Relaxed surfaces of ThS8Sc8Ge2 (P2/m)

Miller indices refer to the conventional cell with roughly a = 6.5 Å, b = 3.8 Å, c = 15.9 Å, beta = 97.3°. A slab's termination, or an adsorbate's site, needn't be the most stable one. Unless it was free, the lattice is the bulk crystal's, which may come from another functional.

A (113) slab (8 Ge, 32 S, 32 Sc and 4 Th atoms), relaxed in r2SCAN:
76
Lattice="7.513 0 0 -3.6027 19.0863 0 0 0 24.0207" pbc="T T F"
Ge 0.12 15.115 7.717
S 0.063 18.793 7.653
Ge 0.077 7.681 7.767
S 3.947 18.824 7.801
S 3.825 11.381 7.924
Th 1.992 1.823 8.04
S 0.15 3.947 8.026
S 3.769 3.993 7.966
S 3.829 7.699 8.034
S 0.101 11.389 8.007
S 3.83 15.144 7.965
Sc 5.735 5.774 8.149
Sc -1.78 13.279 8.131
Sc -1.713 16.972 8.083
Sc 1.935 17.02 8.064
Sc 1.937 5.849 8.238
Sc -1.769 9.522 8.232
Sc 1.925 9.513 8.217
Sc 1.949 13.272 8.199
Th 7.506 0.01 10.643
Sc 0.082 15.188 10.627
S -1.782 17.004 10.596
S 1.956 17.027 10.554
S 1.977 2.062 10.75
S 5.718 2.086 10.744
Sc 0.059 3.935 10.695
Sc 3.854 3.888 10.665
S 1.957 5.805 10.735
Ge 5.708 5.799 10.71
Sc 0.074 7.663 10.651
Sc 3.842 7.656 10.712
S 1.954 9.548 10.728
S 5.708 9.55 10.719
Sc 0.073 11.426 10.681
Sc 3.824 11.446 10.662
Ge -1.788 13.292 10.696
S 1.955 13.303 10.704
Sc 3.877 15.153 10.66
S 0.072 3.945 13.316
Ge 3.815 3.956 13.324
Sc 1.953 5.822 13.339
S 0.072 7.7 13.293
S 3.831 7.698 13.302
Sc 5.698 9.591 13.309
S 0.07 11.443 13.285
Ge 3.832 11.449 13.31
Sc 1.968 13.313 13.325
S 0.049 15.185 13.271
S 3.822 15.162 13.277
S 3.808 0.244 13.424
Sc 1.944 2.06 13.394
Sc 5.662 2.095 13.361
Sc 5.716 5.802 13.358
Sc 1.952 9.585 13.37
Sc -1.828 13.36 13.355
Th 2.034 17.238 13.378
S 0.071 0.221 13.467
Sc 0.077 3.975 15.821
Sc 0.101 7.734 15.804
Sc 3.796 7.725 15.788
Sc 0.089 11.399 15.783
Sc 3.739 0.276 15.937
Sc 3.807 3.969 15.889
Sc 3.805 11.474 15.871
Sc 0.092 0.228 15.956
S 1.926 5.859 16.014
S -1.802 9.549 15.986
S 1.877 13.3 15.995
Th 0.035 15.425 15.981
S 5.71 2.104 16.055
S 5.714 5.867 16.096
S -1.743 13.255 16.055
S 1.99 17.51 16.22
Ge 1.906 2.133 16.304
Ge 1.949 9.566 16.254
S -1.639 17.541 16.368

A (10-2) slab (4 Ge, 16 S, 16 Sc and 2 Th atoms), relaxed in r2SCAN with the first 19 atoms held:
38
Lattice="3.762 0 0 0 19.2107 0 0 0 23.7768" pbc="T T F"
Sc 1.881 2.164 10.548
S 0 7.759 10.53
Sc 1.881 9.66 10.478
S 0 11.463 10.479
S 0 0.285 10.582
S 0 4.022 10.556
Sc 1.881 5.881 10.565
S 0 15.792 10.633
Sc 1.881 17.595 10.634
S 1.881 9.642 13.143
Sc 0 0.264 13.23
S 1.881 2.161 13.223
Sc 0 4.058 13.216
Ge 1.881 5.918 13.187
Sc 0 7.81 13.215
Th 0 11.766 13.223
Sc 0 15.723 13.231
S 1.881 13.891 13.303
Ge 1.881 17.615 13.259
S 1.881 13.412 7.597
Ge 1.881 2.137 7.747
Ge 1.881 9.653 7.693
S 1.881 5.891 7.887
S 1.881 17.602 7.873
Sc 0 4.002 8.035
Sc 0 7.782 8.003
Sc 0 11.53 7.979
Th 0 15.464 8.035
Sc 0 0.275 8.075
Sc 1.881 2.129 15.681
Sc 1.881 5.989 15.738
S 0 7.589 15.849
Sc 1.881 13.98 15.801
Sc 1.881 17.705 15.779
S 0 0.336 16.01
S 0 3.949 15.965
S 0 12.331 15.984
S 0 15.844 16.043

A (10-1) slab (4 Ge, 16 S, 16 Sc and 2 Th atoms), relaxed in r2SCAN with the first 17 atoms held:
38
Lattice="3.762 0 0 0 16.3809 0 0 0 29.3426" pbc="T T F"
Sc 1.881 1.101 12.214
Ge 1.881 9.056 12.175
Sc 0 7.307 12.808
S 0 15.777 12.8
S 1.881 5.515 13.432
Sc 0 3.724 14.056
S 0 11.635 14.064
Ge 1.881 1.975 14.689
Sc 1.881 9.93 14.65
Sc 0 0.177 15.279
S 0 8.149 15.318
S 1.881 14.849 15.943
Sc 1.881 6.384 15.962
S 0 4.624 16.559
Th 0 12.814 16.559
Sc 1.881 2.864 17.156
S 1.881 10.779 17.175
S 0 13.122 7.889
Sc 1.881 11.633 8.642
S 0 9.802 8.99
S 1.881 0.163 9.756
Sc 1.881 8.121 9.83
S 0 6.313 10.216
Th 0 14.646 10.254
S 1.881 12.561 10.984
Sc 1.881 4.706 11.107
S 0 2.936 11.498
Sc 0 10.833 11.62
S 0 1.108 17.744
Sc 0 8.975 17.675
Sc 1.881 15.766 18.46
Ge 1.881 7.345 18.603
Sc 0 5.504 18.918
S 0 14.009 19.085
S 1.881 3.782 19.673
Sc 0 2.016 20.094
Ge 1.881 0.421 21.171
Sc 0 15.104 21.257
